Relaxed surfaces of Li2CaNi3O8 (P4332)

Miller indices refer to the conventional cell with roughly a = 8.3 Å. A slab's termination, or an adsorbate's site, needn't be the most stable one. Unless it was free, the lattice is the bulk crystal's, which may come from another functional.

A (100) slab with H added as an adsorbate (4 Ca, 1 H, 8 Li, 12 Ni and 32 O atoms, net moment 1 μB), relaxed in r2SCAN with the first 15 atoms held:
57
Lattice="8.2599 0 0 0 8.2599 0 0 0 23.1789" pbc="T T F"
Li 4.668 0.936 6.827
O 2.994 4.823 6.829
O 2.652 1.287 7.058
Ca 5.193 5.068 7.112
O 7.275 1.046 7.2
O 4.741 2.84 7.206
Ni 2.933 3.117 7.237
Ni 0.842 1.234 7.315
O 1.023 3.111 7.272
O 0.783 7.699 7.257
O 7.437 5.685 7.413
Li 1.382 5.761 7.374
Ni 7.276 7.528 7.505
O 5.405 7.433 7.604
Li 6.246 2.183 8.364
O 2.83 3.172 9.024
O 0.771 1.45 9.117
O 7.415 3.542 9.142
Ni 0.985 3.292 9.155
Ca 3.003 0.893 9.277
O 1.029 5.166 9.307
Ni 7.41 5.365 9.277
O 7.229 7.231 9.302
O 5.563 5.366 9.36
Ni 5.337 7.21 9.464
O 3.528 6.994 9.554
O 5.261 0.8 9.655
Li 4.111 4.198 10.099
Li 0.051 8.223 10.52
O 1.153 3.318 11.006
Ni 1.222 5.171 11.219
O 7.631 5.374 11.152
O 3.089 5.179 11.315
O 1.442 7.018 11.316
Ca 7.161 3.179 11.367
Ni 3.287 7.018 11.365
O 5.164 7.198 11.352
O 3.298 0.598 11.501
Ni 5.124 0.824 11.507
O 4.929 2.654 11.54
O 6.975 0.9 11.624
Li 2.164 1.943 12.359
Li 6.3 6.136 12.588
O 1.315 4.94 13.096
Ni 3.195 4.823 13.228
Ni 5.01 2.873 13.348
O 3.282 6.797 13.3
O 5.168 0.972 13.384
Ni 7.073 0.955 13.407
O 4.987 4.67 13.374
O 0.619 1.245 13.466
O 6.83 2.799 13.591
O 3.205 3.053 13.559
H 4.105 7.211 13.61
Ca 1.024 7.29 13.583
O 7.119 7.468 13.706
Li 0.526 3.17 13.859

A (100) slab with H added as an adsorbate (4 Ca, 1 H, 8 Li, 12 Ni and 32 O atoms, net moment 1 μB), relaxed in r2SCAN with the first 15 atoms held:
57
Lattice="8.2599 0 0 0 8.2599 0 0 0 23.1789" pbc="T T F"
Li 4.668 0.936 6.827
O 2.994 4.823 6.829
O 2.652 1.287 7.058
Ca 5.193 5.068 7.112
O 7.275 1.046 7.2
O 4.741 2.84 7.206
Ni 2.933 3.117 7.237
Ni 0.842 1.234 7.315
O 1.023 3.111 7.272
O 0.783 7.699 7.257
O 7.437 5.685 7.413
Li 1.382 5.761 7.374
Ni 7.276 7.528 7.505
O 5.405 7.433 7.604
Li 6.246 2.183 8.364
O 2.826 3.164 9.026
O 0.771 1.45 9.119
O 7.417 3.548 9.107
Ni 0.985 3.292 9.15
Ca 3.005 0.879 9.283
O 1.032 5.165 9.301
Ni 7.409 5.37 9.265
O 7.236 7.231 9.3
O 5.566 5.361 9.367
O 3.538 6.995 9.54
Ni 5.334 7.208 9.471
O 5.263 0.791 9.668
Li 4.14 4.098 10.157
Li 0.064 0.001 10.47
O 1.129 3.325 11.009
O 7.625 5.375 11.143
Ni 1.204 5.18 11.206
Ca 7.111 3.184 11.297
O 3.082 5.166 11.323
O 1.427 7.032 11.292
Ni 3.28 7.021 11.388
O 5.164 7.203 11.353
O 3.295 0.594 11.527
Ni 5.12 0.838 11.518
O 4.909 2.665 11.461
O 6.978 0.903 11.642
Li 2.217 1.988 12.343
Li 6.243 6.091 12.474
O 1.289 4.983 13.078
Ni 3.185 4.914 13.171
O 3.272 6.751 13.226
O 5.209 1.06 13.409
Ni 7.086 1.087 13.424
Ni 5.019 2.956 13.355
O 4.984 4.756 13.362
O 0.629 1.285 13.494
O 3.206 3.147 13.536
Ca 1.119 7.325 13.536
O 6.881 2.868 13.558
Li 0.601 3.229 13.79
O 7.099 7.47 13.81
H 6.261 7.391 14.284

A (100) slab (4 Ca, 8 Li, 12 Ni and 32 O atoms), relaxed in r2SCAN with the first 15 atoms held:
56
Lattice="8.2599 0 0 0 8.2599 0 0 0 23.1789" pbc="T T F"
Li 4.668 0.936 6.827
O 2.994 4.823 6.829
O 2.652 1.287 7.058
Ca 5.193 5.068 7.112
O 7.275 1.046 7.2
O 4.741 2.84 7.206
Ni 2.933 3.117 7.237
Ni 0.842 1.234 7.315
O 1.023 3.111 7.272
O 0.783 7.699 7.257
O 7.437 5.685 7.413
Li 1.382 5.761 7.374
Ni 7.276 7.528 7.505
O 5.405 7.433 7.604
Li 6.246 2.183 8.364
O 2.824 3.134 9.031
O 0.753 1.446 9.116
Ni 0.975 3.279 9.156
O 7.409 3.547 9.157
Ca 2.965 0.822 9.266
O 1.052 5.156 9.287
Ni 7.426 5.375 9.262
O 7.24 7.244 9.295
O 5.583 5.366 9.373
Ni 5.345 7.209 9.479
O 3.551 6.954 9.565
O 5.233 0.802 9.659
Li 4.128 4.14 10.104
Li 8.251 8.243 10.556
O 1.103 3.328 11.005
O 7.684 5.444 11.096
Ni 1.215 5.181 11.183
O 1.454 7.024 11.287
Ca 7.086 3.325 11.409
O 3.11 5.146 11.367
Ni 3.296 7.016 11.401
O 5.182 7.232 11.377
O 3.282 0.581 11.514
Ni 5.106 0.851 11.51
O 4.877 2.684 11.549
O 6.953 1.002 11.635
Li 2.116 1.937 12.314
O 1.272 4.955 13.062
Ni 3.144 4.858 13.151
O 3.302 6.7 13.249
Ni 4.969 2.894 13.346
Li 5.502 6.638 13.308
O 5.151 1.02 13.393
Ni 7.058 1.011 13.429
O 4.913 4.694 13.379
O 0.608 1.286 13.456
O 3.142 3.083 13.46
Ca 1.05 7.316 13.544
O 6.779 2.847 13.616
Li 0.544 3.184 13.848
O 7.119 7.561 13.823
